Relaxed point defects in NaLaPo2 (R-3m)

Each is one defect in a periodic cell, named by the atoms that it adds and removes. Nearby atoms may have rearranged, and its site needn't be the most stable one. Unless it was free, the lattice is the bulk crystal's, which may come from another functional.

One interstitial H atom (HLa12Na12Po24, charge +1), loosely relaxed in r2SCAN+rVV10:
49
Lattice="-9.4136 2.7175 -7.5726 -2.3534 -9.5111 -7.5726 -11.7669 1.3587 7.5726" pbc="T T T"
La -11.773 -3.983 -11.389
H -11.754 -6.874 -11.137
Po -7.043 -6.819 -9.468
Po -14.126 -2.726 -9.48
Po -9.43 -2.694 -9.468
Po -11.766 -6.795 -9.289
Na -18.843 -5.424 -7.584
Na -11.772 -1.346 -7.582
Na -14.305 -5.34 -7.518
Na -9.238 -5.337 -7.516
Po -9.431 -8.146 -5.725
Po -16.529 -4.063 -5.653
Po -11.774 -4.091 -5.733
Po -7.017 -4.048 -5.659
Po -14.152 -0.013 -5.698
Po -4.684 -8.165 -5.643
Po -21.21 -4.095 -5.62
Po -9.414 0.039 -5.642
La -16.443 -6.793 -3.796
La -11.761 -6.788 -3.814
La -7.069 -6.788 -3.812
La -14.137 -2.737 -3.805
La -9.413 -2.725 -3.816
La -4.691 -2.713 -3.758
La -11.861 1.31 -3.831
La -6.966 1.299 -3.819
La -16.5 1.356 -3.8
La -18.836 -2.72 -3.741
Po -14.104 -5.435 -1.914
Po -9.414 -5.433 -1.924
Po -16.462 -1.355 -1.911
Po -11.766 -1.369 -1.934
Po -7.067 -1.365 -1.907
Po -2.331 -1.347 -1.902
Po -18.822 2.732 -1.913
Po -14.131 2.722 -1.929
Na -14.113 -8.143 -0.015
Na -16.461 -4.075 -0.013
Na -11.764 -4.091 -0.01
Na -7.082 -4.093 -0.016
Na -18.819 0.011 -0.016
Na -14.108 -0.001 -0.038
Na -4.698 -0.005 -0.005
Na -9.419 -0.19 0.052
Po -11.75 1.371 1.842
Po -9.428 -2.765 1.918
Po -14.117 -2.695 1.89
Po -16.444 1.346 1.884
La -11.754 -1.335 3.776
